Relaxed surfaces of Ni3Pb2S2 (R-3m)

Miller indices refer to the conventional cell with roughly a = 5.6 Å, c = 13.5 Å. A slab's termination, or an adsorbate's site, needn't be the most stable one. Unless it was free, the lattice is the bulk crystal's, which may come from another functional.

A (0001) slab with H added as an adsorbate (1 H, 12 Ni, 8 Pb and 8 S atoms), relaxed in r2SCAN with the first 17 atoms held:
29
Lattice="5.6362 0 0 0 9.7621 0 0 0 23.4763" pbc="T T F"
Pb 0 0.053 6.057
S 2.818 8.124 6.706
S 0 3.247 6.769
Ni 0 1.64 8.233
Ni 1.433 8.938 8.17
Ni 4.203 8.938 8.17
Ni 1.361 4.03 8.283
Ni 4.275 4.03 8.283
Pb 0 6.482 8.323
Ni 2.818 6.579 8.257
Pb 2.818 1.647 8.401
S 2.818 4.897 9.601
S 0 9.731 9.61
Pb 0 3.268 10.503
Pb 2.818 8.121 10.473
S 2.818 1.658 11.366
S 0 6.492 11.376
Pb 2.893 4.883 12.637
Pb 5.621 9.731 12.584
Ni 4.151 7.365 12.68
Ni 2.776 9.705 12.718
Ni 1.385 2.461 12.799
Ni 4.296 2.464 12.78
Ni 0.095 4.923 12.899
Ni 1.381 7.254 12.884
H 0.714 6.109 13.815
S 2.829 8.15 14.235
S 0.014 3.245 14.292
Pb 2.832 1.561 14.882

A (0001) slab with H added as an adsorbate (1 H, 12 Ni, 8 Pb and 8 S atoms), relaxed in r2SCAN with the first 17 atoms held:
29
Lattice="5.6362 0 0 0 9.7621 0 0 0 23.4763" pbc="T T F"
Pb 0 0.053 6.057
S 2.818 8.124 6.706
S 0 3.247 6.769
Ni 0 1.64 8.233
Ni 1.433 8.938 8.17
Ni 4.203 8.938 8.17
Ni 1.361 4.03 8.283
Ni 4.275 4.03 8.283
Pb 0 6.482 8.323
Ni 2.818 6.579 8.257
Pb 2.818 1.647 8.401
S 2.818 4.897 9.601
S 0 9.731 9.61
Pb 0 3.268 10.503
Pb 2.818 8.121 10.473
S 2.818 1.658 11.366
S 0 6.492 11.376
Pb 0 9.759 12.586
Pb 2.818 4.91 12.693
Ni 2.818 9.679 12.717
Ni 1.368 2.493 12.788
Ni 4.268 2.493 12.788
Ni 0 4.972 12.929
Ni 1.354 7.299 12.883
Ni 4.282 7.299 12.883
H 0 6.536 13.739
S 0 3.265 14.296
S 2.818 8.149 14.265
Pb 2.818 1.563 14.874

A (0001) slab with CO added as an adsorbate (1 C, 12 Ni, 1 O, 8 Pb and 8 S atoms), relaxed in r2SCAN with the first 17 atoms held:
30
Lattice="5.6362 0 0 0 9.7621 0 0 0 23.4763" pbc="T T F"
Pb 0 0.053 6.057
S 2.818 8.124 6.706
S 0 3.247 6.769
Ni 0 1.64 8.233
Ni 1.433 8.938 8.17
Ni 4.203 8.938 8.17
Ni 1.361 4.03 8.283
Ni 4.275 4.03 8.283
Pb 0 6.482 8.323
Ni 2.818 6.579 8.257
Pb 2.818 1.647 8.401
S 2.818 4.897 9.601
S 0 9.731 9.61
Pb 0 3.268 10.503
Pb 2.818 8.121 10.473
S 2.818 1.658 11.366
S 0 6.492 11.376
Pb 0 0.011 12.564
Pb 2.817 4.876 12.644
Ni 2.818 9.678 12.697
Ni 1.361 2.483 12.778
Ni 4.275 2.483 12.778
Ni 5.635 4.994 13.019
Ni 1.316 7.283 12.982
Ni 4.317 7.283 12.98
S 0 3.224 14.301
C 5.633 6.516 14.259
S 2.817 8.192 14.272
Pb 2.818 1.564 14.871
O 5.633 6.543 15.436

A (0001) slab with CO added as an adsorbate (1 C, 12 Ni, 1 O, 8 Pb and 8 S atoms), relaxed in r2SCAN with the first 17 atoms held:
30
Lattice="5.6362 0 0 0 9.7621 0 0 0 23.4763" pbc="T T F"
Pb 0 0.053 6.057
S 2.818 8.124 6.706
S 0 3.247 6.769
Ni 0 1.64 8.233
Ni 1.433 8.938 8.17
Ni 4.203 8.938 8.17
Ni 1.361 4.03 8.283
Ni 4.275 4.03 8.283
Pb 0 6.482 8.323
Ni 2.818 6.579 8.257
Pb 2.818 1.647 8.401
S 2.818 4.897 9.601
S 0 9.731 9.61
Pb 0 3.268 10.503
Pb 2.818 8.121 10.473
S 2.818 1.658 11.366
S 0 6.492 11.376
Pb 2.884 4.868 12.606
Pb 5.622 9.743 12.561
Ni 4.143 7.355 12.682
Ni 2.791 9.708 12.706
Ni 1.373 2.484 12.779
Ni 4.293 2.465 12.771
Ni 1.299 7.231 13.049
Ni 0.061 5.002 13.064
S 2.852 8.186 14.234
S 0.002 3.201 14.299
C 0.389 6.292 14.415
Pb 2.826 1.564 14.874
O 0.196 6.406 15.558

A (0001) slab (12 Ni, 8 Pb and 8 S atoms), relaxed in r2SCAN with the first 17 atoms held:
28
Lattice="5.6362 0 0 0 9.7621 0 0 0 23.4763" pbc="T T F"
Pb 0 0.053 6.057
S 2.818 8.124 6.706
S 0 3.247 6.769
Ni 0 1.64 8.233
Ni 1.433 8.938 8.17
Ni 4.203 8.938 8.17
Ni 1.361 4.03 8.283
Ni 4.275 4.03 8.283
Pb 0 6.482 8.323
Ni 2.818 6.579 8.257
Pb 2.818 1.647 8.401
S 2.818 4.897 9.601
S 0 9.731 9.61
Pb 0 3.268 10.503
Pb 2.818 8.121 10.473
S 2.818 1.658 11.366
S 0 6.492 11.376
Pb 0 9.744 12.577
Ni 5.635 4.809 12.717
Pb 2.817 4.909 12.66
Ni 1.455 7.359 12.694
Ni 4.178 7.359 12.693
Ni 2.818 9.748 12.741
Ni 1.385 2.451 12.807
Ni 4.251 2.451 12.807
S 2.817 8.143 14.208
S 0 3.265 14.27
Pb 2.818 1.568 14.92

A (0001) slab (12 Ni, 8 Pb and 8 S atoms), relaxed in HSE06+D4 with the first 17 atoms held:
28
Lattice="5.6362 0 0 0 9.7621 0 0 0 23.4763" pbc="T T F"
Pb 0 0.053 6.057
S 2.818 8.124 6.706
S 0 3.247 6.769
Ni 0 1.64 8.233
Ni 1.433 8.938 8.17
Ni 4.203 8.938 8.17
Ni 1.361 4.03 8.283
Ni 4.275 4.03 8.283
Pb 0 6.482 8.323
Ni 2.818 6.579 8.257
Pb 2.818 1.647 8.401
S 2.818 4.897 9.601
S 0 9.731 9.61
Pb 0 3.268 10.503
Pb 2.818 8.121 10.473
S 2.818 1.658 11.366
S 0 6.492 11.376
Pb 0 9.749 12.492
Pb 2.818 4.911 12.597
Ni 0 4.835 12.706
Ni 1.435 7.352 12.678
Ni 4.201 7.352 12.678
Ni 2.818 9.729 12.666
Ni 1.382 2.452 12.764
Ni 4.254 2.452 12.764
S 0 3.253 14.225
S 2.818 8.148 14.159
Pb 2.818 1.521 14.898

A (0001) slab with H added as an adsorbate (1 H, 12 Ni, 8 Pb and 8 S atoms), relaxed in HSE06+D4 with the first 17 atoms held:
29
Lattice="5.6362 0 0 0 9.7621 0 0 0 23.4763" pbc="T T F"
Pb 0 0.053 6.057
S 2.818 8.124 6.706
S 0 3.247 6.769
Ni 0 1.64 8.233
Ni 1.433 8.938 8.17
Ni 4.203 8.938 8.17
Ni 1.361 4.03 8.283
Ni 4.275 4.03 8.283
Pb 0 6.482 8.323
Ni 2.818 6.579 8.257
Pb 2.818 1.647 8.401
S 2.818 4.897 9.601
S 0 9.731 9.61
Pb 0 3.268 10.503
Pb 2.818 8.121 10.473
S 2.818 1.658 11.366
S 0 6.492 11.376
Pb 5.611 9.739 12.501
Pb 2.884 4.874 12.556
Ni 4.159 7.351 12.662
Ni 2.77 9.711 12.675
Ni 4.305 2.437 12.751
Ni 1.398 2.476 12.755
Ni 1.358 7.284 12.847
Ni 0.077 4.926 12.857
H 0.735 6.107 13.744
S 0.022 3.246 14.249
S 2.82 8.151 14.189
Pb 2.824 1.561 14.888

A (0001) slab with CO added as an adsorbate (1 C, 12 Ni, 1 O, 8 Pb and 8 S atoms), relaxed in HSE06+D4 with the first 17 atoms held:
30
Lattice="5.6362 0 0 0 9.7621 0 0 0 23.4763" pbc="T T F"
Pb 0 0.053 6.057
S 2.818 8.124 6.706
S 0 3.247 6.769
Ni 0 1.64 8.233
Ni 1.433 8.938 8.17
Ni 4.203 8.938 8.17
Ni 1.361 4.03 8.283
Ni 4.275 4.03 8.283
Pb 0 6.482 8.323
Ni 2.818 6.579 8.257
Pb 2.818 1.647 8.401
S 2.818 4.897 9.601
S 0 9.731 9.61
Pb 0 3.268 10.503
Pb 2.818 8.121 10.473
S 2.818 1.658 11.366
S 0 6.492 11.376
Pb 2.889 4.86 12.522
Pb 5.617 9.746 12.499
Ni 1.369 2.474 12.744
Ni 4.285 2.458 12.748
Ni 4.158 7.35 12.662
Ni 2.792 9.713 12.673
Ni 0.064 4.981 12.999
Ni 1.314 7.252 12.983
S 2.85 8.178 14.194
S 0.004 3.213 14.259
C 0.406 6.288 14.325
Pb 2.809 1.563 14.886
O 0.218 6.397 15.46

A (0001) slab with CO added as an adsorbate (1 C, 12 Ni, 1 O, 8 Pb and 8 S atoms), relaxed in HSE06+D4 with the first 17 atoms held:
30
Lattice="5.6362 0 0 0 9.7621 0 0 0 23.4763" pbc="T T F"
Pb 0 0.053 6.057
S 2.818 8.124 6.706
S 0 3.247 6.769
Ni 0 1.64 8.233
Ni 1.433 8.938 8.17
Ni 4.203 8.938 8.17
Ni 1.361 4.03 8.283
Ni 4.275 4.03 8.283
Pb 0 6.482 8.323
Ni 2.818 6.579 8.257
Pb 2.818 1.647 8.401
S 2.818 4.897 9.601
S 0 9.731 9.61
Pb 0 3.268 10.503
Pb 2.818 8.121 10.473
S 2.818 1.658 11.366
S 0 6.492 11.376
Pb 0 0.021 12.504
Pb 2.818 4.87 12.565
Ni 2.818 9.692 12.671
Ni 1.367 2.475 12.752
Ni 4.27 2.475 12.752
Ni 1.328 7.297 12.921
Ni 4.309 7.297 12.921
Ni 0 4.992 12.968
C 0 6.528 14.196
S 2.818 8.19 14.231
S 0 3.234 14.259
Pb 2.818 1.568 14.891
O 0 6.551 15.361
